Relaxed structures from a DFT study of these cases:
- tricarbonyl(cycloheptatriene)molybdenum adsorbed on a full inhibitor layer of acetylacetone (enol) (bound by Hacac + OH* → C5H7O2* + H2O; 3.6 per nm²) on amorphous Al2O3 with 7.2 OH per nm²
- the reaction [C5H7O2]* + Mo(cht)(CO)3 → [C5H7O2]Mo(cht)(CO)2* + CO (Mo(cht)(CO)3 = tricarbonyl(cycloheptatriene)molybdenum) at a full inhibitor layer of acetylacetone (enol) (bound by Hacac + OH* → C5H7O2* + H2O; 3.6 per nm²) on amorphous Al2O3 with 7.2 OH per nm²
- the reaction Mo(cht)(CO)3 → Mo(cht)(CO)2* + CO (Mo(cht)(CO)3 = tricarbonyl(cycloheptatriene)molybdenum) at a full inhibitor layer of acetylacetone (enol) (bound by Hacac + OH* → C5H7O2* + H2O; 3.6 per nm²) on amorphous Al2O3 with 7.2 OH per nm²
- tricarbonyl(cycloheptatriene)molybdenum adsorbed on a full inhibitor layer of acetylacetone (enol) (bound by Hacac + OH* → C5H7O2* + H2O; 3.6 per nm²), less one molecule per cell, on amorphous Al2O3 with 7.2 OH per nm²
- the reaction Mo(cht)(CO)3 → Mo(cht)(CO)2* + CO (Mo(cht)(CO)3 = tricarbonyl(cycloheptatriene)molybdenum) at a full inhibitor layer of acetylacetone (enol) (bound by Hacac + OH* → C5H7O2* + H2O; 3.6 per nm²), less one molecule per cell, on amorphous Al2O3 with 7.2 OH per nm²
- the reaction [C5H7O2]* + Mo(cht)(CO)3 → [C5H7O2]Mo(cht)(CO)2* + CO (Mo(cht)(CO)3 = tricarbonyl(cycloheptatriene)molybdenum) at a full inhibitor layer of acetylacetone (enol) (bound by Hacac + OH* → C5H7O2* + H2O; 3.6 per nm²), less one molecule per cell, on amorphous Al2O3 with 7.2 OH per nm²

They can include metastable forms and reference structures, such as a clean host or a free molecule. Learned potentials proposed many of the starting structures, and made any amorphous part.

A slab (Al36C30H46MoO68), relaxed in r2SCAN+rVV10 with the first 52 atoms held:
181
Lattice="10.3634 0 0 -0.0736 10.699 0 0 0 32.5" pbc="T T F"
H 0.559 4.656 6
H 9.607 0.713 6.199
H 5.632 10.403 6.731
O 0.467 5.129 6.829
O 9.748 10.666 6.761
H 9.216 6.821 7.071
O 5.081 10.394 7.52
H 5.85 3.325 7.611
H 1.074 0.032 7.696
O 8.667 6.339 7.703
O 9.895 2.857 7.856
O 7.309 9.059 7.923
O 7.394 1.112 8.008
O 5.21 2.731 8.013
O 2.407 3.369 8.13
Al 9.449 4.684 8.081
Al 1.776 5.05 8.104
O 2.843 6.349 8.106
Al 8.641 10.293 8.097
O 1.708 0.529 8.281
Al 1.059 2.227 8.485
Al 5.694 1.061 8.626
O 7.882 4.029 8.639
O 9.609 8.793 8.656
Al 8.473 2.212 8.85
Al 5.698 9.097 8.78
Al 8.071 7.672 8.858
O 3.776 9.044 9.201
Al 3.864 3.176 9.336
O 0.419 4.942 9.326
O 9.387 0.712 9.424
Al 3.141 7.388 9.432
O 4.031 1.361 9.509
O 6.329 7.542 9.528
Al 2.936 10.63 9.5
O 5.972 10.427 9.972
Al 6.879 4.149 10.114
O 0.801 2.328 10.245
O 5.134 4.168 10.174
Al 10.305 8.272 10.16
O 1.593 7.613 10.329
O 9.011 7.104 10.36
O 7.605 2.534 10.503
O 2.728 4.054 10.619
Al 0.226 0.58 10.739
O 4.096 6.629 10.674
Al 0.954 4.024 10.781
O 1.936 10.629 10.955
O 7.274 5.504 11.122
Al 5.875 6.843 11.183
O 9.971 9.604 11.252
Al 4.009 4.947 11.604
Al 5.914 10.119 11.647
Al 8.883 5.949 11.724
O 10.024 4.579 11.92
Al 8.039 1.825 12.085
Al 2 7.262 12.057
O 9.727 1.273 12.223
O 6.423 8.44 12.206
O 2.478 5.646 12.539
O 4.416 10.494 12.519
O 6.884 0.589 12.579
O 5.23 5.977 12.608
O 0.273 7.409 12.627
O 4.562 3.525 12.717
Al 2.564 10.409 12.69
Al 10.102 9.117 12.892
O 2.735 8.546 13.026
O 7.739 3.164 13.186
O 2.365 1.376 13.386
O 8.62 5.928 13.6
O 0.838 10.24 13.583
Al 6.062 3.288 13.732
Al 0.342 1.229 13.76
Al 3.549 2.565 13.818
Al 9.563 4.303 13.796
Al 7.118 8.441 13.891
O 0.395 2.989 14.003
O 8.877 8.541 14.009
Al 5.404 0.194 14.052
Al 2.292 5.319 14.263
Al 5.167 6.097 14.307
Al 10.02 6.999 14.394
O 5.119 1.877 14.472
H 1.216 3.267 14.495
O 0.584 5.495 14.549
O 2.758 3.761 14.791
O 6.036 4.649 14.845
O 3.517 6.558 14.821
O 6.519 7.105 14.848
O 6.72 9.947 14.765
Al 2.916 8.301 14.858
O 3.951 9.892 14.95
O 9.375 1.118 15.066
O 1.055 8.082 15.132
O 8.687 4.129 15.448
Al 7.55 5.563 15.351
H 0.624 8.878 15.502
Al 8.05 10.636 15.776
H 3.984 10.125 15.913
O 9.048 6.684 16.079
Al 8.981 2.565 16.2
O 7.408 1.557 16.25
O 9.604 9.732 16.411
O 0.413 2.7 16.729
O 3.17 8.362 16.696
H 1.484 0.384 16.811
H 6.704 1.668 16.894
H 1.047 5.777 16.862
H 2.789 3.641 16.959
O 6.789 5.601 17.106
C 9.507 6.459 17.284
H 1.036 7.47 17.262
O 7.262 9.897 17.422
O 4.18 0.149 17.53
H 2.991 5.939 17.507
C 0.598 6.514 17.534
H 1.716 9.534 17.541
H 4.712 6.171 17.62
C 10.042 10.152 17.554
C 1.124 10.441 17.647
H 2.918 2.066 17.672
C 0.987 2.951 17.843
C 2.472 3.056 17.826
C 3.607 7.963 17.824
C 3.755 6.492 18.042
O 8.522 2.836 18.055
C 7.352 5.757 18.222
C 8.698 6.111 18.346
C 7.852 9.968 18.541
H 1.448 0.234 18.585
H 0.822 6.257 18.567
C 4.046 10.28 18.634
C 9.212 10.3 18.651
H 2.858 3.471 18.758
C 3.908 8.871 18.833
C 0.282 3.068 19.045
C 9.259 2.933 19.089
H 3.734 6.233 19.101
H 5.83 4.731 19.324
H 9.166 6.007 19.313
C 6.546 5.54 19.467
H 6.236 9.038 19.554
H 9.64 10.539 19.616
H 4.79 1.329 19.691
H 5.983 6.452 19.68
H 4.091 8.476 19.825
C 7.077 9.686 19.786
C 4.161 0.456 19.873
H 0.83 3.189 19.969
H 1.463 8.842 20.028
H 3.147 0.824 20.071
H 9.621 8.065 20.184
H 6.687 10.623 20.192
H 7.5 2.971 20.314
H 7.19 5.333 20.32
C 8.575 2.836 20.422
H 7.714 9.251 20.555
H 8.754 1.839 20.836
H 4.429 10.628 20.764
C 1.187 8.378 20.969
H 8.981 3.55 21.14
C 10.234 7.903 21.063
H 3.012 9.099 21.795
C 2.178 8.438 22.003
H 8.487 7.337 22.145
O 1.296 1.579 22.187
C 9.57 7.373 22.218
C 0.961 0.501 22.441
C 8.82 10.3 22.839
O 7.895 0.184 22.854
Mo 0.209 9.401 22.856
H 1.512 5.823 23.057
C 2.095 7.892 23.268
C 10.135 7.05 23.436
C 1.229 6.712 23.635
H 2.87 8.178 23.97
H 9.451 6.8 24.239
H 1.391 6.472 24.685
C 0.324 9.798 24.793
O 0.416 9.97 25.927

A slab (Al36C30H46MoO68), relaxed in r2SCAN+rVV10 with the first 52 atoms held:
181
Lattice="10.3634 0 0 -0.0736 10.699 0 0 0 32.5" pbc="T T F"
H 0.559 4.656 6
H 9.607 0.713 6.199
H 5.632 10.403 6.731
O 0.467 5.129 6.829
O 9.748 10.666 6.761
H 9.216 6.821 7.071
O 5.081 10.394 7.52
H 5.85 3.325 7.611
H 1.074 0.032 7.696
O 8.667 6.339 7.703
O 9.895 2.857 7.856
O 7.309 9.059 7.923
O 7.394 1.112 8.008
O 5.21 2.731 8.013
O 2.407 3.369 8.13
Al 9.449 4.684 8.081
Al 1.776 5.05 8.104
O 2.843 6.349 8.106
Al 8.641 10.293 8.097
O 1.708 0.529 8.281
Al 1.059 2.227 8.485
Al 5.694 1.061 8.626
O 7.882 4.029 8.639
O 9.609 8.793 8.656
Al 8.473 2.212 8.85
Al 5.698 9.097 8.78
Al 8.071 7.672 8.858
O 3.776 9.044 9.201
Al 3.864 3.176 9.336
O 0.419 4.942 9.326
O 9.387 0.712 9.424
Al 3.141 7.388 9.432
O 4.031 1.361 9.509
O 6.329 7.542 9.528
Al 2.936 10.63 9.5
O 5.972 10.427 9.972
Al 6.879 4.149 10.114
O 0.801 2.328 10.245
O 5.134 4.168 10.174
Al 10.305 8.272 10.16
O 1.593 7.613 10.329
O 9.011 7.104 10.36
O 7.605 2.534 10.503
O 2.728 4.054 10.619
Al 0.226 0.58 10.739
O 4.096 6.629 10.674
Al 0.954 4.024 10.781
O 1.936 10.629 10.955
O 7.274 5.504 11.122
Al 5.875 6.843 11.183
O 9.971 9.604 11.252
Al 4.009 4.947 11.604
Al 5.91 10.122 11.649
Al 8.882 5.948 11.722
O 10.025 4.577 11.92
Al 8.035 1.827 12.086
Al 2.003 7.265 12.058
O 9.725 1.273 12.224
O 6.417 8.441 12.204
O 2.478 5.645 12.536
O 4.409 10.489 12.529
O 6.877 0.593 12.578
O 5.233 5.974 12.607
O 0.278 7.414 12.627
O 4.559 3.528 12.724
Al 2.555 10.409 12.69
Al 10.099 9.118 12.891
O 2.736 8.547 13.035
O 7.732 3.162 13.189
O 2.358 1.378 13.382
O 8.621 5.931 13.591
O 0.836 10.239 13.583
Al 6.059 3.285 13.743
Al 0.337 1.226 13.764
Al 3.54 2.567 13.819
Al 9.571 4.313 13.794
Al 7.115 8.441 13.886
O 0.385 2.985 14.018
O 8.872 8.54 14
Al 5.386 0.193 14.06
Al 2.293 5.319 14.26
Al 5.169 6.095 14.306
Al 10.017 7.001 14.388
O 5.102 1.876 14.478
H 1.212 3.264 14.503
O 0.586 5.499 14.537
O 2.748 3.759 14.796
O 3.517 6.555 14.813
O 6.52 7.105 14.845
O 6.702 9.945 14.758
O 6.037 4.649 14.857
Al 2.915 8.297 14.868
O 3.937 9.9 14.979
O 9.374 1.099 15.071
O 1.049 8.088 15.136
O 8.701 4.144 15.444
Al 7.552 5.567 15.358
H 0.617 8.878 15.511
Al 8.004 10.668 15.772
H 3.97 10.104 15.943
O 9.06 6.683 16.067
O 7.38 1.626 16.169
Al 8.987 2.571 16.18
O 9.5 9.698 16.445
O 0.414 2.646 16.73
O 3.18 8.336 16.701
H 1.487 0.145 16.825
H 6.675 1.761 16.807
H 0.986 5.56 16.914
H 2.809 3.509 16.969
O 6.8 5.644 17.114
H 1.127 7.285 17.095
C 9.527 6.447 17.267
H 3.001 5.856 17.356
O 7.152 10.068 17.42
C 0.62 6.414 17.495
H 4.711 6.098 17.551
C 9.943 10.125 17.579
O 4.058 0.066 17.716
H 2.885 1.951 17.743
H 1.561 9.354 17.726
C 1.04 10.31 17.702
C 0.979 2.898 17.849
C 2.466 2.96 17.85
C 3.573 7.865 17.82
O 8.508 2.854 18.021
C 3.735 6.385 17.952
C 7.357 5.849 18.227
C 8.712 6.163 18.342
H 0.849 6.26 18.547
C 7.726 10.213 18.541
H 1.363 0.177 18.597
C 9.11 10.396 18.655
H 2.85 3.397 18.772
C 3.87 10.139 18.782
C 3.809 8.713 18.896
C 0.26 3.064 19.036
H 3.676 6.063 18.991
C 9.233 2.978 19.062
H 9.179 6.085 19.312
H 5.838 4.901 19.404
C 6.533 5.737 19.474
H 5.94 6.652 19.574
H 9.544 10.679 19.605
H 6.182 9.373 19.723
H 6.365 0.423 19.796
C 6.885 10.206 19.771
H 4.25 1.226 19.95
H 3.952 8.266 19.873
H 0.797 3.202 19.964
H 0.779 8.758 20.007
C 3.815 0.235 20.07
H 2.752 0.372 20.295
H 7.468 3.204 20.253
C 8.522 2.969 20.384
H 7.164 5.636 20.355
H 8.895 8.229 20.389
H 7.486 10.157 20.676
H 8.593 1.966 20.817
H 4.194 10.431 20.926
C 0.552 8.33 20.978
H 8.983 3.653 21.098
C 9.569 8.007 21.208
H 2.515 8.855 21.607
C 1.64 8.292 21.911
O 1.173 1.558 22.226
C 8.966 7.563 22.431
C 0.774 0.503 22.485
H 7.884 7.654 22.464
Mo 10.241 9.471 22.933
C 8.601 10.554 23.027
O 7.747 0.543 23.096
H 0.794 5.778 23.058
C 1.622 7.768 23.187
C 9.612 7.19 23.594
C 0.671 6.692 23.653
H 2.487 7.972 23.808
H 8.99 7.033 24.467
H 0.91 6.434 24.684
C 0.178 9.844 24.855
O 0.378 10.005 25.977

A slab (Al36C30H46MoO68), relaxed in r2SCAN+rVV10 with the first 52 atoms held:
181
Lattice="10.3634 0 0 -0.0736 10.699 0 0 0 32.5" pbc="T T F"
H 0.559 4.656 6
H 9.607 0.713 6.199
H 5.632 10.403 6.731
O 0.467 5.129 6.829
O 9.748 10.666 6.761
H 9.216 6.821 7.071
O 5.081 10.394 7.52
H 5.85 3.325 7.611
H 1.074 0.032 7.696
O 8.667 6.339 7.703
O 9.895 2.857 7.856
O 7.309 9.059 7.923
O 7.394 1.112 8.008
O 5.21 2.731 8.013
O 2.407 3.369 8.13
Al 9.449 4.684 8.081
Al 1.776 5.05 8.104
O 2.843 6.349 8.106
Al 8.641 10.293 8.097
O 1.708 0.529 8.281
Al 1.059 2.227 8.485
Al 5.694 1.061 8.626
O 7.882 4.029 8.639
O 9.609 8.793 8.656
Al 8.473 2.212 8.85
Al 5.698 9.097 8.78
Al 8.071 7.672 8.858
O 3.776 9.044 9.201
Al 3.864 3.176 9.336
O 0.419 4.942 9.326
O 9.387 0.712 9.424
Al 3.141 7.388 9.432
O 4.031 1.361 9.509
O 6.329 7.542 9.528
Al 2.936 10.63 9.5
O 5.972 10.427 9.972
Al 6.879 4.149 10.114
O 0.801 2.328 10.245
O 5.134 4.168 10.174
Al 10.305 8.272 10.16
O 1.593 7.613 10.329
O 9.011 7.104 10.36
O 7.605 2.534 10.503
O 2.728 4.054 10.619
Al 0.226 0.58 10.739
O 4.096 6.629 10.674
Al 0.954 4.024 10.781
O 1.936 10.629 10.955
O 7.274 5.504 11.122
Al 5.875 6.843 11.183
O 9.971 9.604 11.252
Al 4.009 4.947 11.604
Al 8.881 5.948 11.72
Al 5.908 10.123 11.65
O 10.023 4.575 11.917
Al 8.034 1.825 12.086
Al 2.003 7.266 12.059
O 9.724 1.271 12.227
O 6.416 8.443 12.205
O 2.479 5.646 12.533
O 4.408 10.488 12.532
O 6.878 0.591 12.581
O 5.233 5.973 12.607
O 0.278 7.415 12.625
O 4.558 3.527 12.726
Al 2.553 10.408 12.692
Al 10.097 9.119 12.891
O 2.734 8.546 13.039
O 7.732 3.161 13.189
O 2.355 1.377 13.383
O 8.618 5.931 13.584
O 0.836 10.236 13.586
Al 6.058 3.283 13.745
Al 0.334 1.221 13.768
Al 3.537 2.567 13.819
Al 9.568 4.311 13.787
Al 7.114 8.446 13.888
O 0.378 2.98 14.022
O 8.871 8.54 13.999
Al 5.378 0.19 14.067
Al 2.294 5.318 14.255
Al 5.169 6.095 14.305
Al 10.015 7 14.382
O 5.098 1.875 14.48
H 1.207 3.262 14.502
O 0.585 5.496 14.52
O 2.743 3.758 14.796
O 3.516 6.554 14.812
O 6.519 7.107 14.842
O 6.697 9.946 14.77
O 6.038 4.649 14.857
Al 2.911 8.295 14.875
O 3.932 9.9 14.986
O 9.376 1.089 15.082
O 1.045 8.083 15.141
O 8.704 4.148 15.439
Al 7.554 5.571 15.351
H 0.613 8.866 15.53
Al 7.987 10.681 15.787
H 3.962 10.105 15.95
O 7.373 1.654 16.146
O 9.067 6.678 16.055
Al 8.991 2.576 16.172
O 9.459 9.689 16.48
O 0.417 2.642 16.726
O 3.173 8.327 16.707
H 6.661 1.801 16.773
H 0.974 5.477 16.813
H 1.501 0.02 16.869
H 2.811 3.484 16.973
O 6.807 5.659 17.108
H 1.171 7.187 17.079
C 9.549 6.401 17.241
H 3.02 5.849 17.364
C 0.643 6.311 17.441
H 4.735 6.091 17.528
O 7.118 10.149 17.453
C 9.91 10.109 17.613
O 4.026 0.07 17.72
H 2.888 1.924 17.748
C 0.982 2.87 17.849
C 3.601 7.861 17.817
H 1.489 9.255 17.825
C 1.012 10.233 17.754
C 2.468 2.933 17.852
C 3.766 6.379 17.944
O 8.507 2.872 18.012
C 7.375 5.851 18.218
C 8.739 6.129 18.323
H 0.879 6.099 18.48
H 1.341 0.115 18.637
C 7.696 10.321 18.569
C 9.086 10.435 18.681
H 2.85 3.371 18.775
C 3.861 10.136 18.784
C 3.857 8.707 18.888
C 0.259 3.022 19.036
H 3.73 6.053 18.984
C 9.231 2.98 19.055
H 9.213 6.029 19.287
H 5.865 4.916 19.415
C 6.556 5.757 19.469
H 9.606 0.041 19.618
H 5.96 6.671 19.553
H 6.267 0.593 19.691
H 0.144 8.477 19.819
C 6.851 10.429 19.793
H 4.034 8.27 19.865
H 6.207 9.55 19.867
H 4.167 1.22 19.974
H 0.796 3.123 19.969
C 3.764 0.212 20.077
H 7.443 3.026 20.232
H 2.695 0.305 20.288
C 8.521 3.041 20.378
H 7.187 5.676 20.351
H 2.126 7.327 20.377
C 0.104 7.79 20.657
H 7.449 10.539 20.697
H 8.802 3.942 20.929
H 4.14 10.408 20.934
H 8.822 2.192 20.996
C 1.254 7.096 20.978
H 8.444 8.404 20.96
H 0.685 5.052 21.373
C 9.244 7.82 21.402
O 0.563 0.855 21.84
C 1.289 5.85 21.827
H 2.314 5.48 21.869
C 0.547 10.44 22.156
C 9 7.301 22.683
Mo 0.612 8.589 22.792
H 8.037 7.544 23.117
C 2.563 8.762 23.076
C 0.822 6.158 23.227
O 3.711 8.801 23.19
C 9.924 6.618 23.544
H 1.428 5.799 24.049
C 0.234 9.426 24.546
H 9.623 6.565 24.585
O 0.007 9.959 25.542

A slab (Al36C20H38O65), relaxed in r2SCAN+rVV10 with the first 52 atoms held:
159
Lattice="10.3634 0 0 -0.0736 10.699 0 0 0 30" pbc="T T F"
H 0.559 4.656 6
H 9.607 0.713 6.199
H 5.632 10.403 6.731
O 0.467 5.129 6.829
O 9.748 10.666 6.761
H 9.216 6.821 7.071
O 5.081 10.394 7.52
H 5.85 3.325 7.611
H 1.074 0.032 7.696
O 8.667 6.339 7.703
O 9.895 2.857 7.856
O 7.309 9.059 7.923
O 7.394 1.112 8.008
O 5.21 2.731 8.013
O 2.407 3.369 8.13
Al 9.449 4.684 8.081
Al 1.776 5.05 8.104
O 2.843 6.349 8.106
Al 8.641 10.293 8.097
O 1.708 0.529 8.281
Al 1.059 2.227 8.485
Al 5.694 1.061 8.626
O 7.882 4.029 8.639
O 9.609 8.793 8.656
Al 8.473 2.212 8.85
Al 5.698 9.097 8.78
Al 8.071 7.672 8.858
O 3.776 9.044 9.201
Al 3.864 3.176 9.336
O 0.419 4.942 9.326
O 9.387 0.712 9.424
Al 3.141 7.388 9.432
O 4.031 1.361 9.509
O 6.329 7.542 9.528
Al 2.936 10.63 9.5
O 5.972 10.427 9.972
Al 6.879 4.149 10.114
O 0.801 2.328 10.245
O 5.134 4.168 10.174
Al 10.305 8.272 10.16
O 1.593 7.613 10.329
O 9.011 7.104 10.36
O 7.605 2.534 10.503
O 2.728 4.054 10.619
Al 0.226 0.58 10.739
O 4.096 6.629 10.674
Al 0.954 4.024 10.781
O 1.936 10.629 10.955
O 7.274 5.504 11.122
Al 5.875 6.843 11.183
O 9.971 9.604 11.252
Al 4.009 4.947 11.604
Al 5.908 10.121 11.65
Al 8.881 5.947 11.723
O 10.029 4.579 11.923
Al 8.033 1.826 12.088
Al 2.004 7.266 12.06
O 9.725 1.275 12.221
O 6.417 8.441 12.205
O 2.476 5.644 12.535
O 4.409 10.49 12.532
O 6.877 0.59 12.579
O 5.234 5.972 12.605
O 0.28 7.416 12.63
O 4.554 3.529 12.725
Al 2.555 10.41 12.69
Al 10.099 9.12 12.892
O 2.738 8.549 13.035
O 7.725 3.161 13.188
O 2.358 1.379 13.381
O 8.625 5.934 13.591
O 0.836 10.24 13.583
Al 6.056 3.288 13.741
Al 0.332 1.226 13.763
Al 3.54 2.566 13.82
Al 9.582 4.321 13.8
Al 7.116 8.444 13.888
O 0.385 2.984 14.025
O 8.874 8.544 14.004
Al 5.392 0.195 14.062
Al 2.294 5.318 14.26
Al 5.172 6.096 14.303
Al 10.018 7.005 14.391
O 5.104 1.878 14.48
H 1.219 3.261 14.502
O 0.589 5.503 14.546
O 2.745 3.757 14.798
O 3.519 6.553 14.803
O 6.52 7.106 14.842
O 6.704 9.946 14.763
O 6.037 4.65 14.856
Al 2.92 8.294 14.868
O 3.945 9.901 14.985
O 9.357 1.096 15.054
O 1.054 8.092 15.137
O 8.704 4.144 15.441
Al 7.551 5.566 15.363
H 0.627 8.886 15.512
Al 8.009 10.658 15.784
H 3.993 10.076 15.952
O 9.046 6.694 16.063
O 7.391 1.611 16.205
Al 8.987 2.566 16.168
O 9.519 9.717 16.456
O 0.412 2.588 16.73
O 3.205 8.324 16.694
H 1.552 0.002 16.858
H 6.701 1.746 16.859
H 2.825 3.427 16.949
H 0.914 5.585 17.028
O 6.797 5.642 17.114
H 1.107 7.314 17.069
H 2.936 5.816 17.254
C 9.485 6.543 17.287
O 7.161 10.036 17.425
H 4.649 6.005 17.487
C 0.572 6.494 17.535
C 9.951 10.11 17.607
H 2.867 1.881 17.755
C 0.983 2.878 17.837
C 2.471 2.9 17.839
C 3.55 7.795 17.803
C 1.048 10.264 17.761
O 3.996 10.693 17.834
C 3.674 6.305 17.88
H 1.527 9.297 17.913
O 8.509 2.916 18.004
C 7.309 5.947 18.227
C 8.642 6.338 18.36
H 1.355 0.198 18.614
H 0.793 6.42 18.597
C 7.728 10.165 18.553
H 2.866 3.349 18.75
C 9.108 10.36 18.679
H 3.588 5.947 18.905
C 3.771 8.591 18.919
C 3.846 10.02 18.865
C 0.263 3.126 19.01
C 9.234 3.076 19.036
H 9.078 6.367 19.348
H 5.812 4.972 19.403
C 6.456 5.85 19.453
H 5.81 6.732 19.49
H 9.539 10.606 19.64
H 6.191 9.278 19.712
H 6.334 0.328 19.805
C 6.876 10.125 19.777
H 0.803 3.312 19.929
H 3.848 8.11 19.887
H 4.148 1.068 20.107
C 3.763 0.052 20.19
H 7.45 3.283 20.197
H 2.697 0.11 20.432
C 8.518 3.16 20.355
H 7.061 5.829 20.357
H 7.471 10.066 20.687
H 8.684 2.233 20.912
H 8.905 3.977 20.967
H 4.178 10.227 21.013

A slab (Al36C30H46MoO68), relaxed in r2SCAN+rVV10 with the first 52 atoms held:
181
Lattice="10.3634 0 0 -0.0736 10.699 0 0 0 32.5" pbc="T T F"
H 0.559 4.656 6
H 9.607 0.713 6.199
H 5.632 10.403 6.731
O 0.467 5.129 6.829
O 9.748 10.666 6.761
H 9.216 6.821 7.071
O 5.081 10.394 7.52
H 5.85 3.325 7.611
H 1.074 0.032 7.696
O 8.667 6.339 7.703
O 9.895 2.857 7.856
O 7.309 9.059 7.923
O 7.394 1.112 8.008
O 5.21 2.731 8.013
O 2.407 3.369 8.13
Al 9.449 4.684 8.081
Al 1.776 5.05 8.104
O 2.843 6.349 8.106
Al 8.641 10.293 8.097
O 1.708 0.529 8.281
Al 1.059 2.227 8.485
Al 5.694 1.061 8.626
O 7.882 4.029 8.639
O 9.609 8.793 8.656
Al 8.473 2.212 8.85
Al 5.698 9.097 8.78
Al 8.071 7.672 8.858
O 3.776 9.044 9.201
Al 3.864 3.176 9.336
O 0.419 4.942 9.326
O 9.387 0.712 9.424
Al 3.141 7.388 9.432
O 4.031 1.361 9.509
O 6.329 7.542 9.528
Al 2.936 10.63 9.5
O 5.972 10.427 9.972
Al 6.879 4.149 10.114
O 0.801 2.328 10.245
O 5.134 4.168 10.174
Al 10.305 8.272 10.16
O 1.593 7.613 10.329
O 9.011 7.104 10.36
O 7.605 2.534 10.503
O 2.728 4.054 10.619
Al 0.226 0.58 10.739
O 4.096 6.629 10.674
Al 0.954 4.024 10.781
O 1.936 10.629 10.955
O 7.274 5.504 11.122
Al 5.875 6.843 11.183
O 9.971 9.604 11.252
Al 4.009 4.947 11.604
Al 5.922 10.145 11.647
Al 8.905 5.925 11.752
O 10.031 4.524 11.974
Al 8.068 1.844 12.095
Al 1.968 7.24 12.062
O 9.77 1.326 12.185
O 6.393 8.453 12.191
O 4.39 10.499 12.485
O 6.888 0.63 12.553
O 2.451 5.623 12.555
O 5.228 5.974 12.606
O 0.22 7.383 12.614
O 4.553 3.545 12.74
Al 2.552 10.371 12.664
Al 10.004 9.124 12.89
O 2.779 8.492 13.006
O 2.292 1.383 13.329
O 7.782 3.137 13.3
O 0.902 10.139 13.515
Al 0.324 1.136 13.737
O 8.584 5.847 13.664
Al 3.48 2.572 13.777
Al 6.05 3.273 13.777
Al 9.467 4.193 13.935
Al 7.048 8.458 13.88
Al 5.243 0.186 14.049
O 8.801 8.463 13.971
Al 2.238 5.284 14.282
Al 5.133 6.079 14.3
O 5.03 1.874 14.449
O 0.234 2.832 14.365
Al 9.988 6.972 14.391
H 1.133 3.174 14.641
O 0.537 5.456 14.599
O 9.354 0.459 14.685
O 6.542 9.955 14.723
O 2.68 3.713 14.807
O 3.484 6.517 14.834
O 6.446 7.133 14.844
Al 2.895 8.259 14.842
O 6.04 4.66 14.867
H 0.813 9.034 14.873
O 3.771 9.978 14.915
O 1.037 8.098 15.07
Al 7.524 5.662 15.381
Al 7.954 0.154 15.533
O 8.649 4.24 15.706
H 3.723 10.207 15.87
O 7.057 1.599 16.139
O 9.024 6.828 16.064
H 10.251 9.952 16.625
O 3.125 8.474 16.654
H 4.553 2.447 16.939
H 5.808 3.677 16.988
H 1.117 6.394 16.988
O 9.596 1.683 17.104
Al 9.262 3.458 17.125
O 6.779 5.754 17.114
O 7.898 9.898 17.079
C 6.443 1.659 17.27
H 3.069 5.999 17.257
H 4.777 6.336 17.333
C 9.454 6.767 17.301
H 0.785 8.067 17.316
C 0.349 1.156 17.47
C 5.469 2.753 17.454
H 1.43 10.077 17.524
C 0.385 10.379 17.492
O 0.517 4.059 17.615
C 0.509 7.06 17.596
O 3.805 0.155 17.797
H 3.346 4.149 17.82
C 3.82 6.542 17.816
C 3.539 7.989 17.762
C 1.438 1.897 17.896
C 1.459 3.271 18.009
C 7.275 10.243 18.146
H 2.338 1.367 18.159
C 7.32 5.967 18.236
C 6.655 0.742 18.298
C 8.646 6.4 18.351
H 10.239 9.998 18.383
H 5.242 2.889 18.509
C 2.654 3.892 18.621
H 0.725 6.892 18.649
H 7.786 2.746 18.736
O 8.408 3.487 18.701
H 3.873 6.193 18.841
C 3.676 10.189 18.85
H 6.546 8.454 18.906
C 3.703 8.771 18.89
H 6.123 0.899 19.223
H 2.388 4.8 19.152
C 7.224 9.24 19.241
H 3.165 3.198 19.284
H 5.807 4.934 19.328
H 9.079 6.43 19.337
H 8.204 8.798 19.407
C 6.507 5.754 19.468
H 5.926 6.654 19.685
H 3.865 8.275 19.839
H 4.037 1.213 20.125
H 0.45 5.106 20.088
C 3.616 0.212 20.172
H 6.839 9.666 20.164
H 7.145 5.546 20.324
H 2.547 0.298 20.402
H 1.506 3.053 20.639
O 9.329 0.101 20.748
C 9.01 1.22 20.759
Mo 8.684 3.129 21.034
C 0.174 4.638 21.029
H 4.005 10.361 20.994
O 5.633 2.657 21.144
C 6.799 2.799 21.111
C 0.799 3.456 21.349
H 9.18 6.269 21.374
O 3.872 5.56 21.485
C 9.453 5.278 21.719
C 3.581 4.884 22.34
H 1.272 1.848 22.652
C 0.698 2.774 22.687
C 8.637 4.743 22.732
C 9.61 2.449 22.973
H 7.801 5.369 23.03
C 8.653 3.435 23.281
H 9.408 1.465 23.382
H 1.138 3.393 23.479
H 7.794 3.162 23.883
